Relaxed crystal structures

RbErBeO3 (P63/mmc), relaxed in r2SCAN:
{"group": "P6_3/mmc", "cell": {"a": 5.648, "c": 6.103}, "sites": [["Er", "2a", 0, 0, 0], ["Be", "2c", "1/3", "2/3", 0.25], ["Rb", "2d", "1/3", "2/3", 0.75], ["O", "6h", 0.1728, 0.3456, 0.25]]}

RbErZnO3 (P63/mmc), relaxed in r2SCAN:
{"group": "P6_3/mmc", "cell": {"a": 6.076, "c": 6.229}, "sites": [["Er", "2a", 0, 0, 0], ["Zn", "2c", "1/3", "2/3", 0.25], ["Rb", "2d", "1/3", "2/3", 0.75], ["O", "6h", 0.1557, 0.3114, 0.25]]}

Er4Sc2O9 (C2/m), relaxed in r2SCAN:
{"group": "C2/m", "cell": {"a": 13.652, "b": 3.357, "c": 8.362, "beta": 102.01}, "sites": [["Er", "4i", 0.6346, 0, 0.4873], ["Er", "4i", 0.6861, 0, 0.1317], ["Sc", "4i", 0.9696, 0, 0.1845], ["O", "4i", 0.1213, 0, 0.2753], ["O", "4i", 0.8293, 0, 0.0428], ["O", "4i", 0.7872, 0, 0.3797], ["O", "4i", 0.4672, 0, 0.3322], ["O", "2b", 0, 0.5, 0]]}

Rb3ErO3 (C2/m), relaxed in r2SCAN:
{"group": "C2/m", "cell": {"a": 7.637, "b": 12.193, "c": 7.17, "beta": 99.4}, "sites": [["Rb", "4g", 0, 0.2592, 0], ["Rb", "4h", 0, 0.2042, 0.5], ["Rb", "4i", 0.6393, 0, 0.361], ["Er", "4i", 0.1777, 0, 0.1481], ["O", "8j", 0.307, 0.1394, 0.268], ["O", "4i", 0.1014, 0, 0.8436]]}

Ra3Er4O9 (R3), relaxed in r2SCAN:
{"group": "R3", "cell": {"a": 6.107, "c": 25.24}, "sites": [["Ra", "3a", 0, 0, 0.004], ["Ra", "3a", 0, 0, 0.4242], ["Ra", "3a", 0, 0, 0.5837], ["Er", "3a", 0, 0, 0.1612], ["Er", "3a", 0, 0, 0.2857], ["Er", "3a", 0, 0, 0.7223], ["Er", "3a", 0, 0, 0.8468], ["O", "9b", 0.509, 0.0001, 0.004], ["O", "9b", 0.347, 0.2188, 0.1153], ["O", "9b", 0.6531, 0.7798, 0.8928]]}
